Relaxed point defects in BaLa2CdSe5 (I4/mcm)

Each is one defect in a periodic cell, named by the atoms that it adds and removes. Nearby atoms may have rearranged, and its site needn't be the most stable one. Unless it was free, the lattice is the bulk crystal's, which may come from another functional.

One Se vacancy (Ba8Cd8La16Se39), relaxed in r2SCAN+rVV10:
71
Lattice="-8.2887 -8.2887 0 8.2887 -8.2887 0 0 -16.5774 14.8375" pbc="T T T"
Se 4.171 -12.411 0.015
La 5.47 -9.579 0.017
Se 0.022 -8.262 0.015
La 2.855 -6.963 0.017
La -1.286 -5.43 0.022
Se -2.815 -15.248 1.936
Se 1.323 -13.73 1.944
Se -1.297 -11.11 1.944
Se -5.441 -9.585 1.935
Se 7.02 -11.082 1.975
Se 2.844 -9.589 1.978
Se -2.806 -6.95 1.952
Se 1.351 -5.413 1.975
Ba 4.109 -12.435 3.583
Ba -0.002 -8.324 3.583
Ba 0.016 -16.598 3.688
Cd -4.093 -16.527 3.746
Cd 8.173 -12.548 3.738
Ba -4.165 -12.417 3.688
Cd -0.008 -12.441 3.726
Cd -4.133 -8.277 3.684
Se 1.244 -19.477 5.439
Se -1.398 -13.831 5.378
Se -3.034 -18.044 5.531
Se -5.611 -15.467 5.531
Se 2.876 -15.234 5.454
Se -2.801 -9.557 5.454
Se 6.902 -13.82 5.558
Se 1.222 -11.211 5.637
Se -0.06 -16.634 7.295
Se -4.201 -12.493 7.295
La 1.277 -22.086 7.441
La -1.365 -19.445 7.441
La 2.782 -17.939 7.37
La 1.225 -13.875 7.381
La -1.442 -11.208 7.381
La -2.844 -15.277 7.475
La 5.402 -15.32 7.545
La -5.548 -17.981 7.617
Se -0.019 -25.022 7.773
Se -4.301 -20.741 7.773
Se 1.289 -19.433 9.329
Se 5.325 -17.99 9.35
Se 2.732 -15.397 9.35
Se 2.862 -23.517 9.412
Se -1.32 -22.042 9.428
Se -2.795 -17.86 9.412
Se -1.212 -13.645 9.368
Cd -7.62 -20.053 10.474
Cd 4.155 -24.855 11.146
Cd -4.115 -24.836 11.111
Cd 0.033 -20.688 11.141
Ba 4.26 -20.713 11.186
Ba 0.009 -16.462 11.186
Ba -0.019 -24.785 11.263
Ba -4.063 -20.741 11.263
Se -1.186 -27.721 12.751
Se -6.999 -21.908 12.751
Se 2.854 -26.156 12.902
Se 5.456 -23.555 12.903
Se -2.806 -23.528 12.873
Se 1.324 -22.012 12.908
Se -1.29 -19.397 12.908
Se 2.856 -17.865 12.865
La -2.772 -26.203 14.729
La -5.482 -23.493 14.729
La -1.267 -30.278 14.757
La 1.317 -27.693 14.797
Se 4.183 -20.705 14.782
La 1.343 -19.379 14.828
Se 0.017 -16.539 14.782
